Relaxed point defects in MgZn5O6 (C2/m)

Each is one defect in a periodic cell, named by the atoms that it adds and removes. Nearby atoms may have rearranged, and its site needn't be the most stable one. Unless it was free, the lattice is the bulk crystal's, which may come from another functional.

O in place of one Mg atom (Mg7O49Zn40, charge -1, atomic moments summing to 0.9 μB), loosely relaxed in r2SCAN:
96
Lattice="-3.4805 0 9.8328 10.4327 0 -0.0033 3.4761 9.031 4.9147" pbc="T T T"
O 3.484 0.002 1.208
O 6.039 1.507 1.223
O 0.914 1.593 1.313
O 8.51 0.019 1.402
Zn 1.687 0.016 2.402
Zn 4.319 1.539 2.442
Zn 9.587 1.482 2.393
Zn 6.961 2.992 2.443
Zn 6.881 0.03 2.533
Zn 1.741 3.012 2.475
Zn 9.56 4.496 2.464
O -0.012 0.012 3.711
O 5.191 0.014 3.683
O 2.622 1.494 3.707
O 7.855 1.551 3.697
O 5.229 3.05 3.699
O 10.456 3.079 3.704
O 7.816 4.532 3.697
O 2.598 4.567 3.739
O 5.215 6.029 3.71
O 10.501 6.044 3.733
O 13.141 7.699 4.506
Mg 3.466 0.008 4.892
Mg 8.713 0.033 4.884
Zn 0.868 1.52 4.908
Zn 6.1 1.549 4.913
Zn 3.466 3.01 4.901
Zn 8.709 3.016 4.931
Mg 6.109 4.531 4.908
Zn 8.668 6.026 4.929
Zn 5.979 7.586 4.927
Mg 0.869 4.538 4.956
Zn 3.542 5.963 5.047
Zn 11.217 7.555 5.051
O 7.011 0.066 6.038
O 1.773 0.004 6.14
O -0.858 1.511 6.119
O 4.304 1.488 6.093
O 1.73 3.026 6.134
O 6.953 3.06 6.122
O 4.377 4.476 6.127
O 9.578 4.527 6.138
O 6.946 5.997 6.136
O 9.503 7.54 6.138
O 1.699 5.956 6.25
O 4.434 7.4 6.327
Zn 5.181 0.148 7.315
Zn 2.618 7.557 7.331
Zn 0.075 0.019 7.358
Zn 7.792 1.448 7.435
Zn 2.615 1.544 7.391
Zn -0.02 2.983 7.38
Zn 5.204 3.047 7.359
Zn 2.577 4.509 7.43
Zn 7.825 4.497 7.378
Zn 5.257 6.002 7.446
Zn 10.422 6.029 7.422
Zn 7.793 7.5 7.365
O 6.009 1.613 8.493
O 0.906 1.503 8.615
O 3.47 3.044 8.619
O 8.687 3.012 8.62
O 0.824 4.47 8.642
O 6.062 4.555 8.634
O 8.71 5.998 8.606
O 11.313 7.538 8.635
O 6.113 7.562 8.636
O 3.491 5.985 8.659
Mg 1.717 0.016 9.832
Zn 4.433 1.437 9.847
Zn -0.954 1.451 9.833
Zn 6.947 2.892 9.822
Mg -0.871 4.49 9.831
Zn 1.754 6.011 9.808
Zn 6.966 6.017 9.837
Zn 4.365 7.525 9.825
Zn 1.731 2.997 9.857
Mg 4.349 4.5 9.855
Zn 9.585 7.535 9.857
O 5.212 3.023 11.037
O 7.839 4.535 11.029
O 0.024 5.979 11.003
O 2.634 7.541 11.015
O 7.793 7.557 10.995
O -0.016 3.048 11.08
O 2.649 4.526 11.075
O 5.229 5.994 11.075
Zn 8.652 5.939 12.242
Zn 1.028 7.564 12.228
Zn 0.878 4.547 12.285
Zn 3.513 6.049 12.302
Zn 6.119 7.512 12.309
O 9.6 7.579 12.924
O 1.878 9.026 13.415
O 4.395 7.53 13.528
O 6.958 9.028 13.55

O in place of one Mg atom (Mg7O49Zn40, charge -3, atomic moments summing to 0.9 μB), loosely relaxed in r2SCAN:
96
Lattice="-3.4805 0 9.8328 10.4327 0 -0.0033 3.4761 9.031 4.9147" pbc="T T T"
O 6.024 1.487 1.215
O 0.781 1.734 1.661
Zn 1.62 0.053 2.321
Zn 4.326 1.499 2.489
Zn 9.47 1.476 2.475
Zn 6.938 2.995 2.453
Zn 4.349 4.485 2.461
Zn 9.551 4.464 2.45
Zn 1.738 3.092 2.563
O 5.185 0.003 3.713
O 2.641 1.486 3.739
O 7.816 1.477 3.725
O 5.226 2.98 3.687
O 2.568 4.478 3.741
O 7.771 4.506 3.676
O 5.185 5.858 3.695
O 10.439 5.982 3.721
O 10.364 3.099 3.847
Zn 0.845 1.518 4.867
Zn 3.458 2.998 4.931
Mg 6.074 4.497 4.898
Zn 8.688 6.004 4.911
Zn 3.483 6.118 4.912
Zn 5.983 7.549 4.927
Zn 11.371 7.574 4.92
Mg 8.694 8.992 4.91
Zn 6.076 1.502 4.97
Zn 8.658 3.009 4.957
Mg 11.274 4.544 4.958
O 1.761 0.029 6.12
O 4.297 1.471 6.103
O 6.943 3.038 6.104
O 4.347 4.461 6.1
O 1.725 6.01 6.139
O 6.933 5.994 6.106
O 6.971 9.011 6.137
O -0.924 1.479 6.172
O 1.679 3.029 6.169
O 9.568 4.568 6.166
O 4.392 7.413 6.245
O 9.517 7.536 6.15
O 12.016 9.021 6.234
Zn 5.174 3.072 7.342
Zn 2.611 7.575 7.305
Zn 2.638 1.533 7.379
Zn -0.055 3.002 7.378
Zn 2.585 4.528 7.36
Zn 7.771 4.507 7.391
Zn 5.203 6.016 7.393
Zn 10.4 6.058 7.384
Zn 7.775 7.501 7.371
Zn 10.367 9.021 7.404
Zn 5.253 0.014 7.465
Zn 7.832 1.378 7.51
O 5.846 1.668 8.471
O 3.435 0.001 8.629
O 0.875 1.48 8.626
O 3.401 3.056 8.611
O 8.691 3.18 8.589
O 0.809 4.53 8.621
O 6.021 4.581 8.589
O 3.46 5.957 8.577
O 8.672 6.059 8.632
O 11.273 7.532 8.623
O 6.085 7.575 8.62
O 3.42 9.019 8.65
O -2.392 0.754 9.395
Zn 7.028 2.621 9.843
Zn 1.751 3.025 9.821
Mg 4.349 4.491 9.827
Mg 9.522 4.542 9.828
Zn 1.745 5.998 9.789
Zn 6.923 5.974 9.832
Zn 4.357 7.498 9.761
Zn 9.526 7.536 9.837
Mg 6.932 9.029 9.828
Zn -0.752 1.55 9.872
Zn 4.38 1.461 9.851
Mg 1.731 8.992 9.864
O 2.667 7.428 10.878
O -0.011 3.04 11.041
O 5.165 3.024 11.043
O 2.621 4.493 11.048
O -0.018 5.978 11.034
O 5.207 5.979 11.044
O 7.781 7.571 11.042
O 7.842 4.573 11.069
O 10.438 9.027 11.052
Zn 3.617 9.008 12.191
Zn 8.629 6.012 12.281
Zn 3.441 6.083 12.296
Zn 0.753 7.407 12.267
Zn 6.12 7.473 12.295
O 2.068 8.481 13.12
O 9.474 7.406 13.423
O 4.484 7.475 13.515

O in place of one Zn atom (Mg8O49Zn39, charge +2), loosely relaxed in r2SCAN:
96
Lattice="-3.4805 0 9.8328 10.4327 0 -0.0033 3.4761 9.031 4.9147" pbc="T T T"
Mg 5.255 0.002 0.007
O 1.08 1.487 1.071
O 6.129 1.476 1.243
O 8.914 0.208 1.449
O 9.49 1.033 2.316
Zn 1.75 0.036 2.415
Zn 1.657 2.958 2.443
Zn 6.858 0.022 2.549
Zn 4.325 1.542 2.45
Zn 7.008 2.957 2.463
Zn 9.553 4.364 2.454
Zn 4.34 4.501 2.459
O 10.416 5.977 3.646
O 2.599 1.487 3.689
O 5.19 3.026 3.7
O 2.599 4.55 3.689
O 7.792 4.501 3.691
O 5.236 6.031 3.681
O 7.636 1.48 3.831
O 10.5 3.103 3.768
Zn 0.823 1.539 4.848
Zn 8.725 2.969 4.834
Zn 11.234 7.434 4.82
Mg 3.445 0.001 4.92
Mg 8.662 0.023 4.896
Zn 3.455 3.036 4.893
Mg 0.881 4.533 4.914
Mg 6.083 4.504 4.899
Zn 3.49 6.038 4.896
Zn 8.689 5.99 4.89
Zn 6.124 7.54 4.9
Zn 6.028 1.516 4.968
O 1.751 0.025 6.138
O -0.876 1.491 6.111
O 4.344 1.492 6.142
O 1.745 3.05 6.15
O 4.366 4.544 6.114
O 9.578 4.543 6.122
O 6.955 6.022 6.117
O 1.72 6.067 6.113
O 9.621 7.575 6.137
O 7.025 9.008 6.121
O 6.926 3.038 6.157
O 4.308 7.579 6.159
Zn -0.001 3.021 7.331
Zn 5.215 0 7.4
Zn 2.598 1.52 7.355
Zn 7.831 1.532 7.352
Zn 5.223 3.029 7.378
Zn 2.601 4.506 7.354
Zn 7.824 4.501 7.367
Zn 5.235 6.028 7.359
Zn 10.412 6.034 7.367
Zn 2.642 7.374 7.421
Zn 7.817 7.51 7.375
O 0.896 1.501 8.625
O 3.467 3.038 8.582
O 8.72 3.032 8.574
O 0.84 4.548 8.607
O 6.062 4.532 8.597
O 3.48 5.973 8.604
O 8.683 6.019 8.611
O 6.051 7.545 8.613
O 11.328 7.579 8.558
O 3.474 8.942 8.644
O 8.619 9.003 8.642
O 3.515 0.032 8.687
O 6.097 1.482 8.659
Mg -3.366 0.026 9.789
Zn -0.795 1.526 9.778
Zn 4.32 1.611 9.798
Zn 1.736 3.054 9.834
Mg 4.333 4.542 9.816
Mg 9.553 4.508 9.821
Zn 1.711 6.019 9.847
Zn 6.941 5.996 9.844
Zn 9.53 7.533 9.848
Zn 6.933 2.974 9.884
Zn 4.36 7.512 9.853
O 0.019 3.043 11.038
O 5.144 3.088 10.97
O 2.604 4.525 11.036
O 7.832 4.493 11.021
O -0.031 6.03 11.047
O 5.173 6.033 11.02
O 2.613 7.546 10.996
O 7.785 7.537 11.074
O 10.44 9.002 11.084
Zn 3.473 6.011 12.281
Zn 8.681 6.004 12.273
Zn 0.868 7.515 12.281
Zn 6.07 7.49 12.274
Zn 3.484 9.03 12.26
O 4.392 7.541 13.515
O 1.758 9.006 13.479
O 9.54 7.585 13.604

O in place of one Zn atom (Mg8O49Zn39, charge -2), loosely relaxed in r2SCAN:
96
Lattice="-3.4805 0 9.8328 10.4327 0 -0.0033 3.4761 9.031 4.9147" pbc="T T T"
Mg 5.235 0.027 0.031
O 0.982 1.471 1.13
O 5.959 1.58 1.229
O 8.447 0.692 1.567
Zn 1.645 2.946 2.439
Zn 1.627 0.037 2.461
Zn 4.303 1.552 2.459
Zn 7.061 2.931 2.46
Zn 9.569 4.426 2.463
Zn 4.349 4.509 2.467
Zn 6.872 0.066 2.573
O 2.615 1.478 3.701
O 5.189 3.054 3.709
O 2.594 4.531 3.698
O 7.804 4.534 3.705
O 5.258 6 3.691
O 10.439 6.011 3.687
O 10.505 3.115 3.75
O 7.671 1.562 3.88
Zn 0.802 1.515 4.828
Zn 8.736 2.985 4.841
Mg 3.468 0.004 4.916
Mg 8.695 0.064 4.862
Zn 3.457 3.03 4.898
Mg 0.892 4.504 4.926
Mg 6.098 4.509 4.91
Zn 3.489 6.031 4.926
Zn 8.703 6 4.933
Zn 6.137 7.53 4.916
Zn 11.254 7.453 4.86
Zn 6.043 1.538 4.988
O 12.508 8.501 5.949
O -0.87 1.495 6.139
O 1.737 3 6.139
O 4.381 4.518 6.12
O 9.597 4.518 6.13
O 1.732 5.902 6.14
O 6.993 5.992 6.133
O 4.467 7.493 6.111
O 7.007 9.02 6.141
O 1.79 0.025 6.166
O 4.341 1.484 6.15
O 6.93 3.068 6.198
O 9.587 7.572 6.154
Zn 0.014 0.004 7.359
Zn 2.598 1.523 7.365
Zn 7.835 1.545 7.367
Zn 0.001 3.002 7.368
Zn 5.229 3.034 7.385
Zn 2.603 4.502 7.358
Zn 7.836 4.51 7.394
Zn 5.257 6.039 7.366
Zn 10.457 6.053 7.372
Zn 7.817 7.527 7.38
Zn 2.681 7.482 7.499
O 0.881 1.493 8.621
O 6.107 1.478 8.642
O 3.486 3.045 8.585
O 8.708 3.042 8.597
O 0.836 4.509 8.625
O 6.056 4.552 8.615
O 3.475 5.986 8.594
O 8.723 6.015 8.612
O 6.121 7.538 8.621
O 11.318 7.563 8.619
O 8.649 9.02 8.636
O 3.478 0.025 8.663
O 3.517 8.93 8.713
Mg -3.337 0.007 9.786
Zn -0.835 1.514 9.83
Zn 4.317 1.634 9.812
Mg 9.541 4.51 9.827
Mg 4.32 4.596 9.816
Zn 6.949 6.012 9.844
Zn 1.714 3.053 9.854
Zn 1.716 6.035 9.85
Zn 4.37 7.549 9.874
Zn 9.562 7.545 9.85
Zn 6.884 2.94 9.965
O 5.132 3.247 10.98
O 7.834 4.537 11.033
O 2.597 4.563 11.031
O -0.027 6.002 11.024
O 5.183 6.081 11.049
O -0.052 3.071 11.066
O 2.579 7.553 11.063
O 7.806 7.556 11.067
O 10.45 9.025 11.08
Zn 3.476 6.015 12.286
Zn 8.71 6.009 12.279
Zn 0.892 7.513 12.27
Zn 6.082 7.517 12.294
Zn 8.708 9.027 12.33
O 9.632 7.496 13.456
O 4.387 7.555 13.549
O 1.765 9.029 13.491

O in place of one Zn atom (Mg8O49Zn39, charge -4), loosely relaxed in r2SCAN:
96
Lattice="-3.4805 0 9.8328 10.4327 0 -0.0033 3.4761 9.031 4.9147" pbc="T T T"
O 0.873 1.334 1.21
O 5.809 1.376 1.27
Zn 9.527 2.058 2.318
Zn 1.491 3.411 2.266
Zn 1.708 0.054 2.495
Zn 6.94 0.054 2.471
Zn 4.237 1.536 2.466
Zn 6.843 3.043 2.564
O 2.702 1.44 3.741
O 7.827 1.493 3.745
O 5.193 3.046 3.722
O 2.596 4.528 3.738
O 5.226 6.009 3.726
O 7.683 4.516 3.806
O 10.477 6.116 3.808
O 10.522 2.918 3.883
Zn 8.719 3.06 4.846
Mg 8.714 0.022 4.885
Zn 0.902 1.46 4.88
Zn 6.081 1.481 4.915
Zn 3.43 3.002 4.883
Mg 11.269 4.5 4.891
Zn 8.698 5.958 4.854
Zn 6.06 7.503 4.946
Mg 3.466 8.989 4.95
Mg 8.611 8.985 4.935
Mg 6.049 4.517 4.965
Zn 3.483 6.002 4.952
Zn 11.249 7.534 4.983
O 6.991 0.02 6.119
O 1.781 0.062 6.149
O 4.355 1.534 6.136
O 1.746 3.034 6.149
O 4.363 4.517 6.131
O 9.582 4.499 6.115
O 1.721 5.966 6.143
O 4.294 7.479 6.141
O 9.492 7.544 6.129
O 12.153 8.94 6.084
O 6.905 8.962 6.109
O -0.899 1.499 6.173
O 6.925 3.034 6.191
O 6.92 5.991 6.161
Zn 5.238 0.042 7.338
Zn 7.843 1.501 7.317
Zn 0.016 2.986 7.34
Zn 10.474 6.086 7.329
Zn 0.015 0.007 7.372
Zn 2.589 1.523 7.356
Zn 5.172 3.024 7.364
Zn 2.615 4.523 7.368
Zn 7.833 4.564 7.384
Zn 7.817 7.496 7.437
Zn 2.622 7.602 7.38
Zn 5.241 6.061 7.461
O 3.438 3.019 8.538
O 8.838 6.009 8.471
O 3.38 0.021 8.627
O 6.094 1.433 8.585
O 0.826 1.469 8.628
O 8.715 3.049 8.61
O 0.909 4.451 8.573
O 6.025 4.511 8.621
O 3.49 5.958 8.609
O 6.086 7.59 8.571
O 11.357 7.586 8.557
O 3.487 8.967 8.669
O 8.705 8.978 8.681
Zn 6.989 2.849 9.64
Mg -0.693 4.561 9.701
Zn 4.242 1.35 9.772
Zn 1.87 6.082 9.792
Zn 4.388 7.546 9.816
Mg 6.963 8.997 9.833
Zn -0.89 1.499 9.887
Zn 1.784 2.974 9.87
Mg 4.354 4.409 9.94
Zn 9.479 7.393 9.9
Zn 6.816 5.505 10.339
O 4.579 2.719 10.978
O -0.063 3.065 11.048
O 8.541 5.167 10.985
O 5.084 6.12 11.008
O 0.323 6.158 10.97
O 2.58 4.538 11.053
O 2.666 7.63 11.078
O 7.78 7.712 11.136
O 6.699 3.711 11.263
Zn 0.797 4.59 12.243
Zn 3.523 5.97 12.317
Zn 0.946 7.547 12.274
Zn 6.07 7.453 12.293
Zn 8.658 6.236 12.486
O 4.345 7.527 13.53
O 9.627 7.57 13.532
O 1.699 9.03 13.543

O in place of one Zn atom (Mg8O49Zn39, charge -1, atomic moments summing to 0.9 μB), loosely relaxed in r2SCAN:
96
Lattice="-3.4805 0 9.8328 10.4327 0 -0.0033 3.4761 9.031 4.9147" pbc="T T T"
Mg 5.236 0.019 0.028
O 0.99 1.47 1.129
O 5.991 1.566 1.223
O 8.431 0.695 1.582
Zn 1.643 2.944 2.442
Zn 9.564 4.411 2.45
Zn 1.642 0.042 2.468
Zn 4.3 1.552 2.459
Zn 7.036 2.955 2.457
Zn 4.348 4.509 2.468
Zn 6.824 0.033 2.598
O 2.611 1.486 3.708
O 5.203 3.043 3.704
O 10.5 3.12 3.749
O 2.597 4.539 3.7
O 7.807 4.523 3.693
O 5.257 6.007 3.693
O 10.441 6.016 3.687
O 7.677 1.539 3.846
Zn 0.798 1.511 4.82
Zn 8.74 2.985 4.836
Mg 3.458 0.004 4.924
Mg 8.706 0.045 4.866
Zn 3.458 3.03 4.896
Mg 0.891 4.512 4.927
Mg 6.101 4.511 4.906
Zn 3.5 6.024 4.919
Zn 8.703 5.997 4.929
Zn 11.257 7.446 4.855
Zn 6.138 7.53 4.916
Zn 6.043 1.534 4.984
O 12.509 8.567 5.979
O -0.869 1.495 6.124
O 1.738 3.015 6.141
O 4.385 4.519 6.12
O 9.597 4.532 6.133
O 1.737 5.948 6.14
O 6.986 5.995 6.13
O 4.435 7.503 6.122
O 7.013 9.014 6.147
O 1.787 0.024 6.173
O 6.975 0.002 6.16
O 4.345 1.492 6.152
O 6.942 3.052 6.17
O 9.602 7.58 6.16
Zn 2.6 4.503 7.349
Zn 0.015 0.004 7.355
Zn 5.226 0.003 7.411
Zn 2.595 1.526 7.357
Zn 7.843 1.544 7.364
Zn 0.004 3.002 7.36
Zn 5.236 3.033 7.377
Zn 7.838 4.508 7.389
Zn 5.264 6.033 7.37
Zn 10.447 6.049 7.381
Zn 7.807 7.517 7.39
Zn 2.692 7.446 7.501
O 0.888 1.492 8.621
O 3.479 3.046 8.578
O 8.715 3.041 8.587
O 0.837 4.517 8.626
O 6.062 4.538 8.607
O 3.474 5.971 8.594
O 8.716 6.02 8.619
O 6.113 7.534 8.625
O 11.32 7.562 8.611
O 3.505 0.043 8.697
O 6.098 1.481 8.652
O 3.511 8.919 8.695
O 8.632 9.027 8.654
Mg -3.314 0.022 9.774
Zn -0.827 1.515 9.828
Zn 4.296 1.673 9.803
Zn 1.703 3.054 9.85
Mg 9.54 4.512 9.83
Mg 4.322 4.594 9.814
Zn 6.948 6.011 9.845
Zn 6.911 2.943 9.941
Zn 1.714 6.031 9.857
Zn 4.371 7.547 9.875
Zn 9.552 7.54 9.866
O 5.125 3.211 10.955
O 7.83 4.528 11.034
O 2.597 4.552 11.036
O -0.032 6.01 11.042
O 5.189 6.06 11.049
O -0.04 3.066 11.066
O 2.582 7.543 11.061
O 7.801 7.557 11.081
Zn 3.478 6.021 12.285
Zn 8.7 6.008 12.28
Zn 0.888 7.515 12.274
Zn 6.08 7.511 12.293
O 4.397 7.55 13.55
O 9.612 7.522 13.498
O 1.772 9.022 13.484

O in place of one Zn atom (Mg8O49Zn39, charge -3, atomic moments summing to 0.9 μB), loosely relaxed in r2SCAN:
96
Lattice="-3.4805 0 9.8328 10.4327 0 -0.0033 3.4761 9.031 4.9147" pbc="T T T"
O 5.876 1.372 1.242
O 0.864 1.455 1.241
Zn 1.425 3.229 2.342
Zn 9.513 1.793 2.391
Zn 1.723 0.042 2.478
Zn 6.939 0.055 2.462
Zn 4.266 1.526 2.456
Zn 6.867 3.049 2.58
O 2.673 1.458 3.717
O 5.2 3.042 3.723
O 2.6 4.527 3.747
O 5.216 6.014 3.714
O 7.831 1.479 3.759
O 10.515 2.92 3.829
O 7.689 4.519 3.807
O 10.496 6.111 3.805
Zn 8.717 3.067 4.847
Zn 8.71 5.966 4.848
Mg 8.701 0.02 4.902
Zn 0.897 1.485 4.908
Zn 6.081 1.498 4.921
Zn 3.43 3.005 4.889
Mg 11.278 4.516 4.892
Zn 3.476 6.009 4.948
Zn 6.068 7.515 4.923
Mg 3.473 9.015 4.939
Mg 8.628 8.987 4.924
Mg 6.05 4.531 4.962
Zn 11.282 7.523 4.977
O 6.974 0.011 6.13
O 1.774 0.071 6.13
O 4.353 1.499 6.146
O 4.366 4.517 6.135
O 9.589 4.51 6.134
O 6.929 6.013 6.148
O 4.314 7.522 6.132
O 9.507 7.534 6.149
O 6.908 8.992 6.104
O 12.181 8.953 6.108
O -0.9 1.501 6.165
O 1.747 3.05 6.161
O 6.926 3.03 6.182
O 1.735 5.982 6.16
Zn 7.839 1.502 7.325
Zn 0.017 2.991 7.35
Zn 0.017 -0.001 7.365
Zn 2.593 1.522 7.361
Zn 5.178 3.022 7.372
Zn 2.626 4.522 7.406
Zn 7.835 4.561 7.362
Zn 5.222 6.063 7.435
Zn 10.456 6.06 7.363
Zn 7.817 7.512 7.406
Zn 2.605 7.553 7.39
O -1.779 0.024 8.637
O 0.854 1.474 8.605
O 6.1 1.463 8.605
O 3.47 3.019 8.586
O 8.723 3.051 8.621
O 0.883 4.491 8.59
O 6.055 4.55 8.57
O 3.478 6.006 8.601
O 8.759 6.013 8.564
O 6.106 7.577 8.586
O 11.32 7.574 8.591
O 3.458 9.012 8.628
O 8.684 9.016 8.657
Zn 7.01 2.927 9.641
Zn 4.245 1.37 9.766
Mg -0.722 4.562 9.779
Zn 1.839 6.043 9.835
Zn 9.564 7.491 9.845
Zn 4.352 7.57 9.807
Mg 6.96 9.007 9.836
Zn -0.854 1.517 9.863
Zn 1.799 2.995 9.879
Mg 4.504 4.427 10.042
Zn 6.929 5.833 10.057
O 0.02 3.042 11.027
O 8.319 4.842 11.048
O 0.186 6.092 11.001
O 5.12 6.187 10.982
O 4.674 2.664 11.061
O 2.634 4.551 11.066
O 2.61 7.618 11.07
O 7.805 7.601 11.066
O 6.386 3.841 11.171
Zn 0.803 4.544 12.275
Zn 3.552 5.983 12.311
Zn 6.085 7.407 12.298
Zn 0.925 7.523 12.285
Zn 8.698 9.028 12.265
Zn 8.689 6.129 12.409
O 4.341 7.541 13.528
O 9.606 7.563 13.507
O 6.887 9.028 13.519

Mg in place of one O atom (Mg9O47Zn40, charge +2), relaxed in r2SCAN:
96
Lattice="-3.4805 0 9.8328 10.4327 0 -0.0033 3.4761 9.031 4.9147" pbc="T T T"
Mg 5.202 0.006 0.001
O 8.839 0.043 1.206
O 0.919 1.513 1.241
O 5.839 1.522 1.186
Zn 7.607 1.435 1.701
Zn 4.309 1.546 2.502
Mg 9.846 1.512 2.534
Zn 1.724 3.044 2.537
Zn 9.664 4.468 2.549
Zn 4.292 4.558 2.493
Zn 6.816 3.438 2.628
O 7.933 1.473 3.649
O 0.046 0.031 3.714
O 2.667 1.507 3.746
O 5.269 6.007 3.701
O 10.485 6.003 3.737
O 5.17 0.032 3.792
O 5.249 3.058 3.76
O 2.595 4.545 3.752
O 7.856 4.597 3.782
Zn 6.149 1.531 4.918
Zn 0.891 1.584 4.911
Zn 8.836 3.042 4.857
Zn 3.521 6.061 4.934
Zn 6.112 7.548 4.925
Zn 11.35 7.575 4.945
Mg 3.482 0.012 4.966
Zn 3.503 3.033 4.956
Mg 0.943 4.604 4.991
Mg 6.111 4.581 4.988
Zn 8.736 6.049 4.952
O 1.769 0.024 6.137
O 7.019 -0.001 6.087
O -0.856 1.507 6.125
O 7.015 3.04 6.097
O 1.745 3.07 6.144
O 4.387 4.545 6.14
O 9.636 4.519 6.128
O 4.364 7.554 6.146
O 9.574 7.552 6.135
O 4.37 1.506 6.216
O 6.967 6.006 6.181
O 1.758 6.058 6.182
O 6.974 9.009 6.158
Zn 2.561 1.53 7.321
Zn 7.905 1.539 7.35
Zn 5.301 3.083 7.282
Zn 0.026 0.029 7.388
Zn 0.021 3.002 7.396
Zn 7.869 4.51 7.387
Zn 2.651 4.555 7.408
Zn 10.478 5.931 7.401
Zn 5.229 6.052 7.41
Zn 2.669 7.523 7.399
Zn 7.756 7.476 7.389
Zn 5.282 9.026 7.392
Zn 10.193 8.585 7.661
O -1.711 0.013 8.621
O 0.888 1.506 8.602
O 6.249 1.507 8.57
O 3.499 3.084 8.615
O 8.747 3.06 8.619
O 6.094 4.498 8.63
O 3.539 6.017 8.642
O 8.764 6.047 8.619
O 0.885 4.52 8.657
O 6.12 7.54 8.661
O 11.423 7.502 8.666
Zn 4.451 1.514 9.229
Mg -3.398 0.016 9.823
Zn 1.723 3.046 9.838
Zn 7.01 3.037 9.835
Mg 1.797 9.03 9.848
Zn -0.838 1.531 9.864
Mg -0.849 4.522 9.864
Mg 4.391 4.523 9.862
Zn 1.781 6.024 9.87
Zn 6.961 6.012 9.862
Zn 4.381 7.544 9.852
Zn 9.552 7.463 9.947
O 7.858 4.548 11.047
O 2.647 4.558 11.03
O 5.249 3.003 11.112
O -0.041 3.07 11.115
O 0.007 6.017 11.093
O 5.24 5.976 11.108
O 7.813 7.547 11.085
O 2.639 7.569 11.066
Zn 8.794 8.986 12.196
Zn 8.698 6.047 12.336
Zn 3.526 6.153 12.304
Zn 0.923 7.533 12.316
Zn 6.103 7.5 12.307
O 9.602 7.581 13.529
O 4.392 7.561 13.556
O 6.924 9.001 13.55

Mg in place of one O atom (Mg9O47Zn40, charge +4), loosely relaxed in r2SCAN:
96
Lattice="-3.4805 0 9.8328 10.4327 0 -0.0033 3.4761 9.031 4.9147" pbc="T T T"
O 0.947 1.438 1.239
O 6.258 1.413 1.183
Zn 4.747 1.86 2.314
Zn 9.41 1.752 2.471
Zn 1.74 2.966 2.459
Zn 7.014 3.113 2.469
Zn 3.136 0.23 2.718
O 5.242 6.002 3.649
O 7.754 1.47 3.734
O 10.391 2.952 3.699
O 2.567 4.507 3.699
O 7.8 4.498 3.72
O 10.417 5.947 3.66
O 5.245 3.055 3.757
O 2.451 1.571 3.86
Zn 11.264 7.435 4.82
Zn 3.464 3.05 4.933
Mg 6.078 4.536 4.942
Mg 11.263 4.48 4.894
Zn 3.452 5.992 4.889
Zn 8.681 5.979 4.864
Zn 6.08 7.503 4.876
Mg 8.458 0 5.025
Zn 6.006 1.528 4.953
Zn 8.64 3.01 4.962
Mg 3.389 0.03 5.141
Zn 0.843 1.595 5.066
O 7.063 8.979 5.878
O -0.912 1.43 6.047
O 4.353 7.443 5.961
O 4.357 4.517 6.13
O 9.54 4.495 6.128
O 1.651 5.95 6.076
O 9.685 7.553 6.109
O 1.664 0.009 6.178
O 4.288 1.5 6.186
O 6.913 3.006 6.187
O 1.678 3.062 6.177
O 6.977 6.019 6.162
O 12.689 8.984 6.649
Zn 2.605 4.475 7.34
Zn 5.188 6.073 7.338
Zn 8.065 7.314 7.254
Mg 4.267 8.847 7.255
Zn 5.178 0.006 7.396
Zn 2.571 1.545 7.399
Zn 7.779 1.529 7.396
Zn -0.044 2.998 7.396
Zn 5.197 3.036 7.377
Zn 7.776 4.472 7.394
Zn 10.385 5.923 7.363
Zn 2.32 7.191 7.419
Zn 10.516 9.022 7.365
O -1.807 0.004 8.518
O 5.562 7.853 8.488
O 8.425 9.026 8.535
O 0.896 1.524 8.602
O 8.698 3.01 8.62
O 3.468 3.073 8.6
O 0.805 4.56 8.632
O 6.031 4.602 8.615
O 3.405 6.046 8.593
O 8.647 5.997 8.64
O 6.053 1.5 8.703
O 11.187 7.574 8.668
Zn 4.322 1.594 9.742
Zn 1.715 3.082 9.747
Zn -0.87 1.484 9.82
Zn 6.972 2.983 9.846
Mg 4.315 4.541 9.805
Zn 9.456 7.514 9.847
Mg -0.888 4.5 9.854
Zn 6.941 5.926 9.874
Zn 1.673 6.006 9.883
Zn 4.3 7.456 9.969
O 2.555 7.58 10.948
O 5.189 3.066 11.019
O 2.604 4.494 11.045
O 5.168 5.983 11.034
O 7.691 7.487 10.997
O 0.041 3.008 11.075
O 7.841 4.451 11.053
O -0.064 6.021 11.077
O 10.296 9.029 11.061
Zn 6.086 4.543 12.276
Zn 0.828 4.582 12.307
Zn 3.453 6.024 12.301
Zn 8.669 6.004 12.284
Zn 0.82 7.496 12.307
Zn 6.051 7.487 12.3
Zn 3.432 9.03 12.313
O 4.373 7.509 13.487
O 9.487 7.554 13.535
O 6.978 9.02 13.547
Mg 10.423 9.002 14.65
Mg 5.279 9.022 14.681
